Relaxed structures from a DFT study of these cases:
- an O vacancy near the interface of amorphous Al2O3 on amorphous InGaZn4O7
- an O vacancy with added H near the interface of amorphous Al2O3 on amorphous InGaZn4O7

They can include metastable forms and reference structures, such as a clean host or a free molecule. Learned potentials proposed many of the starting structures, and made any amorphous part.

A periodic cell (Al52Ga11HIn11O154Zn44, charge +3), relaxed in r2SCAN:
273
Lattice="11 0 0 0 11 0 0 0 25.5228" pbc="T T T"
Zn 0.404 0.946 0.113
Al 3.829 1.453 0.091
O 8.539 7.523 0.12
O 2.415 0.455 0.175
Zn 4.116 4.31 0.253
Al 10.903 4.295 0.269
Zn 2.325 7.081 0.367
Zn 5.19 8.647 0.407
Ga 6.826 0.465 0.529
In 7.362 5.622 0.58
O 7.114 9.663 0.597
Zn 10.32 7.101 0.823
O 3.284 8.871 0.772
O 3.176 5.619 1.232
Zn 8.7 2.401 1.437
O 6.092 7.137 1.468
O 4.154 2.051 1.726
O 10.464 1.541 1.808
O 0.156 4.366 2.006
O 0.969 7.439 1.951
In 7.876 8.349 2.104
O 7.028 1.319 2.163
O 7.747 4.023 2.224
Zn 4.532 6.486 2.428
Zn 1.587 5.574 2.536
O 9.13 6.593 2.481
In 5.848 3.086 2.579
Zn 2.466 8.921 2.644
Zn 10.773 10.913 2.828
Ga 3.136 0.962 2.978
O 9.633 9.331 2.963
O 1.744 10.679 3.015
Zn 0.428 2.73 3.139
O 4.906 4.835 3.367
Zn 10.644 7.679 3.549
O 3.848 7.873 3.608
In 9.024 4.854 3.708
O 7.048 9.416 3.661
O 4.506 10.95 3.676
Zn 6.442 0.377 3.769
O 2.257 2.418 3.759
O 2.03 5.447 4.431
Zn 5.327 8.887 4.47
O 5.423 2.425 4.562
Ga 8.757 9.95 4.622
O 10.303 3.402 4.65
O 10.363 0.142 4.806
In 3.447 3.799 4.777
O 1.048 8.365 4.774
Zn 5.769 5.753 4.899
O 10.015 6.304 5.1
Zn 2.697 7.254 5.098
Zn 1.143 10.35 5.226
O 7.723 0.36 5.315
O 7.608 5.025 5.291
Zn 4.477 0.663 5.576
O 6.418 7.386 5.613
In 0.445 4.839 5.773
Zn 9.502 1.54 5.911
O 9.015 8.622 5.869
Ga 8.19 6.859 6.007
O 2.615 0.355 6.08
O 4.708 4.663 6.145
In 6.521 3.247 6.248
O 5.049 9.784 6.168
O 1.93 3.614 6.646
In 10.883 7.968 6.58
O 3.354 7.702 6.836
Zn 6.702 10.761 6.893
Zn 1.641 1.664 7.008
O 5.548 1.427 7.111
O 8.291 2.456 7.119
Zn 3.072 9.662 7.223
Zn 5.467 8.162 7.281
O 0.944 9.583 7.28
O 10.814 1.528 7.544
O 0.631 6.196 7.465
O 8.755 6.841 7.812
Zn 4.735 5.103 8.031
O 6.295 3.997 8.262
Zn 2.425 6.842 8.255
O 6.803 9.514 8.357
Zn 9.775 2.88 8.519
Ga 2.037 3.864 8.524
Zn 0.147 10.841 8.495
Zn 4.302 1.184 8.569
O 5.637 6.736 8.566
Zn 7.038 2.283 8.784
O 2.648 2.151 8.882
Zn 7.337 5.589 8.906
O 3.932 10.285 8.874
Zn 10.249 5.751 8.981
O 3.154 5.163 9.155
In 8.375 8.46 9.245
O 0.447 4.032 9.395
O 8.839 4.429 9.36
O 9.637 10.112 9.565
O 2.204 7.779 9.867
O 5.752 1.316 9.963
O 8.636 1.984 10.044
Zn 5.714 10.164 9.996
O 1.251 10.997 10.138
Zn 5.539 7.233 10.424
O 10.299 7.164 10.37
O 7.519 7.019 10.487
In 2.889 9.601 10.599
Ga 8.608 0.284 10.666
In 2.184 1.72 10.967
Ga 8.451 3.619 11.1
Ga 0.984 7.263 11.107
O 7.325 10.102 11.126
Zn 3.451 5.112 11.218
O 4.76 8.816 11.213
Zn 10.941 10.104 11.245
O 6.628 3.838 11.314
Ga 5.427 2.427 11.38
Zn 0.417 4.336 11.369
O 3.73 3.184 11.534
O 3.46 0.275 11.771
O 9.628 4.857 11.85
Zn 8.883 6.884 11.859
O 1.667 5.757 12.032
O 4.919 6.114 11.966
O 0.623 2.543 12.097
O 0.999 8.805 12.104
O 9.667 0.173 12.191
Zn 6.424 5.203 12.736
O 8.448 2.523 12.872
Ga 10.13 1.782 13.046
Zn 4.732 7.84 12.973
Zn 7.7 9.773 12.97
O 5.594 1.559 13.107
Al 4.037 0.534 13.387
O 8.989 8.359 13.373
O 7.966 6.046 13.587
Zn 10.884 8.598 13.729
Zn 9.682 5.176 13.779
O 2.981 7.541 13.827
Zn 4.224 3.253 13.955
Al 1.989 6.071 13.981
O 6.31 8.437 14.028
Ga 7.091 2.312 14.117
O 3.056 1.682 14.171
Zn 1.423 2.702 14.179
O 2.646 4.419 14.223
O 6.151 3.975 14.286
O 0.228 6.662 14.258
O 4.173 10.019 14.332
O 0.082 1.188 14.429
O 10.578 3.722 14.482
Al 7.734 7.488 14.641
O 7.178 10.793 14.586
O 1.198 9.617 14.845
Al 2.822 8.925 14.897
Al 5.763 9.826 15.196
Al 0.304 10.956 15.582
O 7.87 1.948 15.809
Al 5.905 4.832 15.917
O 4.344 5.674 15.942
Al 8.13 0.215 16.006
O 1.88 6.02 16.037
O 6.817 6.493 15.985
O 9.65 10.309 15.956
O 4.497 3.224 16.051
Al 2.975 4.383 16.117
Al 0.259 6.712 16.072
O 8.948 7.647 16.081
Al 10.74 3.848 16.197
O 1.45 3.265 16.346
O 5.299 0.218 16.529
O 3.169 8.393 16.539
O 10.118 5.487 16.628
O 6.355 8.998 16.651
O 7.444 4.35 16.888
Al 8.348 5.94 16.876
Al 4.794 1.829 17.04
O 0.771 0.56 17.097
O 0.328 8.205 17.057
Al 9.704 8.919 17.056
Al 3.443 6.512 17.275
O 9.8 3.084 17.416
Al 7.958 2.726 17.491
Al 1.542 1.985 17.583
O 7.739 0.018 17.742
Al 6.343 7.573 17.707
Al 1.921 8.637 17.789
O 3.25 1.581 17.935
O 3.11 4.692 17.924
Al 6.075 10.311 17.94
O 6.141 2.455 18.096
O 4.964 6.655 18.305
O 7.774 6.67 18.417
O 2.396 7.168 18.586
O 9.5 9.441 18.741
O 2.266 10.019 18.772
O 1.023 2.916 19.035
O 5.926 8.877 19.038
Al 8.927 0.142 19.215
Al 3.38 0.328 19.168
O 8.793 1.906 19.151
Al 10.155 3.1 19.202
O 5.141 0.217 19.291
Al 2.44 4.148 19.414
Al 5.642 3.178 19.598
O 6.303 4.784 19.839
O 9.105 4.392 19.95
Al 5.095 6.037 19.938
Al 7.992 5.798 19.995
O 1.173 5.259 20.124
O 0.718 8.365 20.099
O 10.88 0.35 20.237
O 3.849 3.139 20.205
Al 9.986 8.545 20.192
Al 2.014 6.997 20.295
Al 1.278 10.098 20.373
Al 4.995 8.726 20.542
O 3.53 5.658 20.615
O 9.182 7.09 20.574
O 7.781 10.785 20.555
O 2.612 0.36 20.729
Al 6.158 0.386 20.83
O 5.998 2.148 21.02
O 3.268 8.371 20.97
O 5.751 7.21 21.131
O 10.596 3.123 21.377
Al 0.633 4.618 21.628
Al 10.871 1.383 21.681
O 9.753 9.483 21.656
O 5.31 10.045 21.656
Al 4.468 2.617 21.833
Al 9.004 4.156 21.81
O 7.869 5.519 21.855
O 1.766 6.658 22.218
Al 8.418 10.465 22.228
Al 8.977 6.915 22.341
O 1.259 9.83 22.267
Al 3.438 5.449 22.389
Al 2.567 0.19 22.47
O 9.372 1.069 22.537
O 10.338 5.339 22.594
O 2.061 4.178 22.664
O 4.818 4.161 22.704
Al 2.822 8.226 22.746
O 4.068 1.202 22.787
O 1.311 1.462 22.807
O 6.891 0.412 22.941
O 7.676 7.976 22.897
Al 5.965 7.322 23.005
O 7.86 3.359 23.141
O 4.115 6.913 23.197
Al 10.631 9.492 23.324
O 10.271 7.724 23.379
Al 5.21 10.598 23.424
Al 8.061 1.634 23.561
Al 0.597 6.672 23.597
O 3.387 9.895 23.563
Al 6.341 4.34 23.662
Al 1.806 2.837 23.822
O 8.922 9.996 23.94
O 6.513 6.007 24.12
O 5.835 8.893 24.094
O 1.8 8 24.287
Al 7.787 8.794 24.53
H 8.881 3.998 24.616
O 3.249 2.909 24.801
O 0.458 10.153 24.828
O 0.451 2.89 24.927
O 5.217 0.465 25.111
Al 2.226 9.762 25.058
O 0.509 5.832 25.164
O 8.111 1.54 25.285
O 5.98 3.927 25.454
O 9.127 4.373 25.482

A periodic cell (Al52Ga11HIn11O154Zn44, charge +3), relaxed in r2SCAN:
273
Lattice="11 0 0 0 11 0 0 0 25.5228" pbc="T T T"
O 2.39 0.419 0.126
Al 3.817 1.393 0.13
O 8.459 7.489 0.208
O 5.711 3.977 0.428
Ga 6.852 0.492 0.564
In 7.192 5.741 0.632
Zn 5.266 8.778 0.556
O 7.133 9.697 0.595
O 3.361 8.886 0.688
Zn 3.519 4.02 0.937
Zn 10.291 7.023 0.948
O 3.415 5.917 1.238
Zn 8.828 2.35 1.477
O 1.411 4.172 1.548
O 6.133 7.284 1.633
O 10.601 1.611 1.745
O 4.099 2.038 1.774
O 7.985 4.144 1.975
O 0.885 7.554 2.063
O 7.111 1.38 2.154
In 7.924 8.462 2.163
Zn 1.782 5.889 2.441
In 5.958 3.2 2.455
Zn 2.412 8.876 2.471
Zn 4.595 6.609 2.589
O 9.156 6.733 2.626
Zn 10.842 0.032 2.869
Zn 0.678 2.904 2.879
O 9.655 9.464 2.988
O 1.795 10.663 3.036
Ga 3.163 0.947 3.074
O 4.921 4.86 3.39
Zn 10.648 7.791 3.631
O 3.829 8.031 3.641
In 8.956 4.972 3.727
O 7.066 9.576 3.68
O 4.582 0.044 3.789
Zn 6.514 0.616 3.9
O 2.323 2.396 3.886
O 10.531 3.727 4.226
O 5.848 2.485 4.422
O 2.092 5.575 4.398
Zn 5.344 9.02 4.455
Ga 8.769 10.001 4.644
In 3.417 3.9 4.761
O 10.392 0.193 4.852
O 1.003 8.391 4.911
Zn 5.769 5.762 4.96
Zn 2.708 7.386 5.123
O 9.963 6.371 5.216
O 7.606 5.042 5.316
Zn 1.135 10.336 5.259
O 7.774 0.362 5.469
O 6.428 7.414 5.607
Zn 4.424 0.585 5.674
In 0.482 4.954 5.688
O 9 8.697 5.914
Ga 8.195 6.929 6.042
O 2.57 0.315 6.149
Zn 9.46 1.336 6.143
In 6.582 3.242 6.241
O 4.718 4.606 6.152
O 5.059 9.765 6.228
O 1.866 3.649 6.626
In 10.83 7.985 6.691
O 3.361 7.716 6.888
Zn 1.615 1.695 6.982
Zn 6.678 10.742 6.962
O 5.508 1.454 7.058
O 8.336 2.496 7.184
Zn 5.447 8.142 7.291
Zn 3.007 9.645 7.332
O 0.928 9.558 7.412
O 0.64 6.191 7.498
O 10.827 1.51 7.629
O 8.77 6.912 7.85
Zn 4.729 5.067 8.046
O 6.312 4.009 8.245
Zn 2.409 6.846 8.283
O 6.786 9.508 8.422
Ga 1.995 3.89 8.5
Zn 4.299 1.225 8.562
Zn 9.809 2.914 8.578
O 5.626 6.716 8.57
Zn 0.153 10.839 8.594
Zn 7.073 2.336 8.824
O 2.641 2.187 8.873
Zn 7.327 5.621 8.92
O 3.917 10.332 8.919
Zn 10.238 5.768 8.99
O 3.14 5.155 9.154
In 8.384 8.502 9.314
O 0.427 4.029 9.413
O 8.819 4.467 9.378
O 9.63 10.152 9.657
O 5.756 1.345 9.94
O 2.225 7.787 9.902
Zn 5.703 10.189 10.023
O 8.648 2.016 10.08
O 1.26 0.018 10.211
O 10.283 7.184 10.377
Zn 5.517 7.255 10.419
O 7.494 7.044 10.513
In 2.885 9.616 10.645
Ga 8.606 0.331 10.753
In 2.203 1.748 10.962
Ga 8.438 3.647 11.116
Ga 0.965 7.29 11.11
Zn 3.427 5.119 11.208
O 4.758 8.831 11.238
O 7.302 10.156 11.174
O 6.609 3.856 11.293
Ga 5.434 2.424 11.381
Zn 0.418 4.337 11.384
Zn 10.952 10.204 11.375
O 3.743 3.193 11.571
O 3.468 0.3 11.798
O 9.631 4.871 11.85
O 4.894 6.117 11.947
Zn 8.867 6.882 11.87
O 1.648 5.769 12.02
O 0.664 2.563 12.136
O 0.981 8.818 12.125
O 9.661 0.26 12.271
Zn 6.396 5.215 12.719
O 8.405 2.551 12.866
Zn 4.699 7.817 12.979
Zn 7.637 9.736 12.993
O 5.619 1.534 13.091
Ga 10.12 1.899 13.14
Al 4.072 0.513 13.408
O 8.947 8.342 13.381
O 7.937 6.022 13.584
Zn 10.837 8.569 13.725
Zn 9.667 5.181 13.774
O 2.94 7.524 13.806
Zn 4.225 3.266 13.907
Al 1.95 6.058 13.961
Ga 7.062 2.336 14.108
Zn 1.487 2.619 14.145
O 6.263 8.38 14.057
O 2.633 4.403 14.175
O 0.16 6.617 14.216
O 3.141 1.662 14.253
O 6.113 3.982 14.264
O 4.146 9.984 14.342
O 0.129 1.141 14.42
O 10.47 3.614 14.398
O 7.129 10.711 14.616
Al 7.693 7.441 14.656
Al 2.789 8.889 14.894
O 1.152 9.552 14.86
Al 5.72 9.764 15.232
Al 0.255 10.897 15.572
O 7.79 1.904 15.793
Al 5.854 4.796 15.922
O 4.316 5.692 15.915
Al 8.076 0.176 16.009
O 1.818 5.997 15.958
O 6.789 6.441 15.994
Al 0.186 6.664 16.038
O 9.601 10.268 15.97
O 4.52 3.247 16.071
Al 10.692 3.757 16.108
Al 2.943 4.398 16.051
O 8.929 7.586 16.078
O 1.425 3.227 16.241
O 5.277 0.176 16.547
O 3.14 8.348 16.533
O 10.069 5.392 16.555
O 6.304 8.944 16.698
O 7.399 4.297 16.9
Al 8.308 5.879 16.876
Al 4.783 1.807 17.019
O 0.736 0.498 17.08
O 0.27 8.141 17.051
Al 9.65 8.869 17.072
O 9.768 2.944 17.304
Al 3.444 6.492 17.283
Al 1.539 1.929 17.461
Al 7.91 2.671 17.485
O 7.7 0.002 17.752
O 3.046 4.704 17.833
Al 6.307 7.531 17.765
Al 1.866 8.566 17.763
O 3.222 1.521 17.865
Al 6.043 10.276 17.97
O 6.112 2.405 18.132
O 4.936 6.604 18.375
O 7.751 6.638 18.414
O 2.371 7.125 18.573
O 2.192 9.965 18.719
O 9.395 9.367 18.761
O 1.008 2.872 18.883
Al 3.31 0.271 19.111
O 8.756 1.898 19.141
Al 10.169 3.033 19.066
O 5.917 8.848 19.095
Al 8.88 0.112 19.225
O 5.07 0.185 19.298
Al 2.353 4.099 19.266
Al 5.576 3.163 19.605
O 9.16 4.445 19.686
O 6.263 4.762 19.878
O 3.789 3.196 20.011
O 1.159 5.211 20.026
Al 7.925 5.745 19.974
Al 5.025 6.004 20.044
O 0.631 8.294 20.044
O 10.756 0.278 20.185
Al 9.899 8.47 20.22
Al 2.004 6.923 20.285
Al 1.198 10.024 20.293
Al 4.974 8.695 20.592
O 7.681 10.834 20.57
O 2.519 0.313 20.663
O 9.041 7.048 20.655
Al 6.032 0.411 20.845
O 3.486 5.69 20.755
O 3.245 8.353 20.918
O 5.741 2.169 21.122
O 10.622 3.034 21.109
O 5.746 7.185 21.218
Al 9.277 4.184 21.453
Al 0.764 4.492 21.536
Al 10.713 1.325 21.622
O 9.698 9.501 21.65
O 5.202 10.073 21.687
Al 4.037 2.844 21.753
O 7.962 5.212 21.852
O 2.193 3.738 22.229
O 1.694 6.63 22.167
O 1.281 9.636 22.192
Al 8.371 10.51 22.22
Al 2.439 0.12 22.399
H 6.556 2.96 22.433
O 10.424 5.172 22.445
Al 9.025 6.683 22.415
O 9.149 1.231 22.478
Al 3.188 5.466 22.607
Al 2.643 8.29 22.642
O 1.049 1.214 22.759
O 3.529 1.519 22.804
O 4.574 4.236 22.786
O 6.819 0.289 23.004
Al 5.917 7.171 23.082
O 7.685 7.612 23.088
O 4.027 7.011 23.284
O 10.337 7.594 23.305
Al 10.601 9.364 23.3
O 6.89 3.056 23.364
O 3.367 9.938 23.522
Al 5.235 10.381 23.502
Al 7.866 1.593 23.629
Al 2.061 2.514 23.609
Al 0.689 6.559 23.773
O 8.875 9.912 23.886
O 5.871 8.789 24.131
Al 5.675 4.168 24.163
O 2.079 5.315 24.258
O 6.225 5.829 24.271
O 1.782 8.013 24.298
Al 7.79 8.693 24.537
O 0.646 2.845 24.678
O 0.422 10.141 24.747
O 3.341 2.901 24.881
Al 2.182 9.712 25.042
O 5.221 0.435 25.109
O 10.818 5.739 25.196
Zn 3.207 6.937 25.186
O 8.166 1.554 25.31
Al 0.934 4.41 25.386
Zn 0.415 0.996 25.471

A periodic cell (Al52Ga11HIn11O154Zn44, charge +3), relaxed in r2SCAN:
273
Lattice="11 0 0 0 11 0 0 0 25.5228" pbc="T T T"
O 5.955 3.993 -0.001
O 8.464 7.52 0.129
O 2.399 0.454 0.214
Al 3.814 1.45 0.182
Zn 4.024 4.382 0.244
Ga 6.845 0.571 0.504
In 7.221 5.769 0.57
Zn 5.281 8.862 0.642
O 7.151 9.767 0.622
O 3.371 8.922 0.732
Zn 10.303 6.934 0.896
O 3.497 5.917 1.19
Zn 8.832 2.37 1.407
O 1.126 4.276 1.633
O 6.162 7.293 1.601
O 10.58 1.598 1.747
O 4.253 1.97 1.801
O 7.937 4.147 1.952
O 0.912 7.502 2.005
O 7.15 1.396 2.13
In 7.968 8.46 2.138
In 5.958 3.175 2.446
Zn 1.855 5.844 2.431
O 9.166 6.682 2.534
Zn 2.394 8.853 2.511
Zn 4.643 6.606 2.591
Zn 10.848 0.023 2.862
Zn 0.664 2.893 2.902
O 9.693 9.422 2.991
Ga 3.212 0.927 3.054
O 1.812 10.656 3.054
O 4.991 4.854 3.351
Zn 10.689 7.744 3.584
O 3.853 8.007 3.633
In 8.978 4.944 3.694
O 7.098 9.548 3.667
O 4.609 0 3.798
O 2.349 2.378 3.842
Zn 6.536 0.596 3.866
O 10.5 3.666 4.289
O 5.83 2.463 4.427
O 2.136 5.55 4.391
Zn 5.37 9.01 4.457
Ga 8.792 9.979 4.645
In 3.461 3.866 4.714
O 10.405 0.173 4.845
Zn 5.807 5.746 4.949
O 1.052 8.384 4.862
O 9.996 6.379 5.144
Zn 2.744 7.353 5.125
Zn 1.178 10.34 5.217
O 7.643 5.031 5.302
O 7.783 0.346 5.45
O 6.451 7.403 5.596
Zn 4.451 0.58 5.672
In 0.503 4.934 5.67
O 9.02 8.683 5.928
Ga 8.221 6.91 6.026
O 2.594 0.318 6.143
Zn 9.473 1.338 6.122
O 4.732 4.601 6.121
In 6.595 3.224 6.234
O 5.07 9.748 6.231
O 1.88 3.631 6.623
In 10.875 7.985 6.64
O 3.369 7.699 6.89
Zn 1.617 1.681 6.98
Zn 6.696 10.729 6.958
O 5.523 1.437 7.073
O 8.337 2.473 7.182
Zn 5.466 8.127 7.29
Zn 3.028 9.636 7.315
O 0.949 9.555 7.39
O 0.638 6.185 7.467
O 10.828 1.497 7.625
O 8.76 6.864 7.837
Zn 4.724 5.058 8.021
O 6.307 3.997 8.23
Zn 2.406 6.834 8.282
O 6.798 9.489 8.415
Ga 1.994 3.872 8.496
Zn 4.292 1.215 8.566
Zn 9.8 2.895 8.578
O 5.622 6.699 8.566
Zn 0.153 10.818 8.582
Zn 7.056 2.321 8.825
O 2.632 2.172 8.889
Zn 7.325 5.602 8.91
O 3.92 10.319 8.914
Zn 10.232 5.752 8.969
O 3.141 5.141 9.143
In 8.396 8.469 9.297
O 0.422 4.029 9.404
O 8.813 4.447 9.389
O 9.627 10.13 9.648
O 5.742 1.334 9.949
O 2.204 7.777 9.897
Zn 5.699 10.168 10.014
O 8.635 1.998 10.079
O 1.247 0.005 10.21
Zn 5.516 7.237 10.419
O 10.272 7.157 10.37
O 7.491 7.028 10.505
In 2.876 9.607 10.632
Ga 8.595 0.308 10.739
In 2.179 1.738 10.981
Ga 8.422 3.628 11.121
Ga 0.952 7.275 11.112
Zn 3.417 5.104 11.2
O 4.741 8.811 11.23
O 7.286 10.146 11.17
O 6.592 3.833 11.303
Ga 5.415 2.402 11.396
Zn 0.398 4.33 11.377
Zn 10.941 10.185 11.372
O 3.725 3.181 11.585
O 3.448 0.285 11.802
O 9.613 4.849 11.87
O 4.878 6.104 11.948
Zn 8.854 6.857 11.871
O 1.637 5.755 12.024
O 0.627 2.559 12.141
O 0.962 8.798 12.132
O 9.641 0.236 12.265
Zn 6.374 5.193 12.726
O 8.382 2.53 12.882
Zn 4.663 7.808 12.971
Zn 7.628 9.732 12.99
O 5.587 1.517 13.111
Ga 10.096 1.871 13.141
Al 4.03 0.498 13.42
O 8.928 8.326 13.373
O 7.915 6.004 13.588
Zn 10.818 8.556 13.73
Zn 9.639 5.144 13.798
O 2.923 7.499 13.835
Zn 4.184 3.249 13.916
Al 1.928 6.035 13.972
O 6.242 8.382 14.03
Ga 7.038 2.319 14.126
O 3.093 1.651 14.25
Zn 1.437 2.618 14.188
O 2.588 4.378 14.206
O 0.145 6.603 14.228
O 6.079 3.962 14.273
O 0.121 1.114 14.406
O 4.103 9.964 14.352
O 10.421 3.586 14.469
Al 7.657 7.433 14.639
O 7.101 10.712 14.618
Al 2.76 8.859 14.933
O 1.127 9.532 14.885
Al 5.688 9.755 15.209
Al 0.249 10.898 15.585
O 7.799 1.903 15.818
Al 5.81 4.78 15.926
O 4.269 5.663 15.948
Al 8.052 0.169 16.008
O 1.787 5.966 15.993
O 6.739 6.433 15.982
Al 0.175 6.653 16.046
O 9.582 10.276 15.95
O 4.478 3.23 16.08
Al 2.899 4.368 16.09
O 8.862 7.603 16.069
Al 10.646 3.769 16.181
O 1.373 3.217 16.299
O 5.225 0.182 16.541
O 10.02 5.421 16.557
O 3.086 8.303 16.573
O 6.198 8.909 16.674
O 7.354 4.295 16.895
Al 8.258 5.881 16.862
Al 4.75 1.807 17.043
Al 9.627 8.868 17.029
O 0.694 0.515 17.1
O 0.236 8.121 17.069
Al 3.395 6.456 17.316
O 9.718 3.058 17.443
Al 1.488 1.937 17.537
Al 7.882 2.686 17.506
Al 6.248 7.498 17.747
O 7.629 10.935 17.728
Al 1.828 8.529 17.826
O 3.192 1.543 17.907
O 2.994 4.667 17.883
Al 5.971 10.237 17.937
O 6.084 2.414 18.15
O 4.898 6.56 18.39
O 7.699 6.608 18.41
O 2.327 7.069 18.619
O 9.39 9.392 18.702
O 2.223 9.96 18.717
O 0.965 2.858 18.975
Al 3.312 0.278 19.12
O 8.704 1.813 19.128
O 5.869 8.819 19.069
Al 8.77 0.053 19.192
Al 10.071 3.01 19.231
O 5.062 0.144 19.296
Al 2.325 4.087 19.346
Al 5.576 3.164 19.64
O 8.964 4.323 19.968
O 6.247 4.766 19.975
Al 7.95 5.797 20.002
O 0.686 8.306 20.021
O 3.785 3.21 20.086
Al 5 6.004 20.07
Al 9.977 8.547 20.124
O 10.804 0.128 20.228
O 1.092 5.163 20.165
Al 1.966 6.883 20.343
Al 1.286 9.992 20.322
O 9.176 7.082 20.478
Al 4.926 8.731 20.565
O 7.663 10.725 20.587
O 2.568 0.29 20.695
Al 6.04 0.378 20.839
O 3.452 5.703 20.791
O 3.204 8.394 20.929
O 5.738 2.105 21.103
O 10.504 2.903 21.121
O 5.684 7.233 21.203
Al 10.719 1.214 21.612
Al 0.624 4.243 21.555
O 9.651 9.312 21.693
O 5.192 10.069 21.717
Al 4.164 2.801 21.801
Al 8.819 4.109 21.791
O 7.953 5.646 21.91
O 1.692 6.689 22.234
Al 8.909 7.181 22.236
O 1.268 9.642 22.231
O 2.162 3.786 22.311
Al 8.321 10.351 22.27
Al 2.45 0.138 22.428
O 9.208 1.001 22.459
Al 3.184 5.457 22.628
O 10.326 4.797 22.663
Al 2.647 8.325 22.663
O 1.065 1.224 22.76
O 4.703 4.228 22.787
O 3.541 1.536 22.855
O 7.572 8.138 22.866
O 6.826 0.317 23.036
O 7.651 3.331 23.017
Al 5.887 7.36 23.034
O 4.032 7.053 23.298
O 10.331 7.551 23.318
Al 10.628 9.373 23.356
Al 7.962 1.643 23.499
Al 5.219 10.445 23.528
Al 2.043 2.515 23.619
H 10.287 4.954 23.645
O 3.356 9.972 23.557
Al 6.237 4.329 23.695
Al 0.786 6.655 23.834
O 8.96 9.932 23.975
O 6.45 6.025 24.099
O 5.806 8.855 24.228
O 2.17 5.367 24.344
O 1.788 8.074 24.355
Al 7.754 8.82 24.587
O 0.616 2.864 24.676
O 0.458 10.177 24.781
O 3.211 2.914 24.959
O 5.197 0.487 25.104
O 10.816 5.661 25.062
Al 2.203 9.776 25.096
O 8.117 1.639 25.222
Zn 3.277 7.079 25.221
Al 1.017 4.385 25.437
Zn 0.417 1.027 25.497
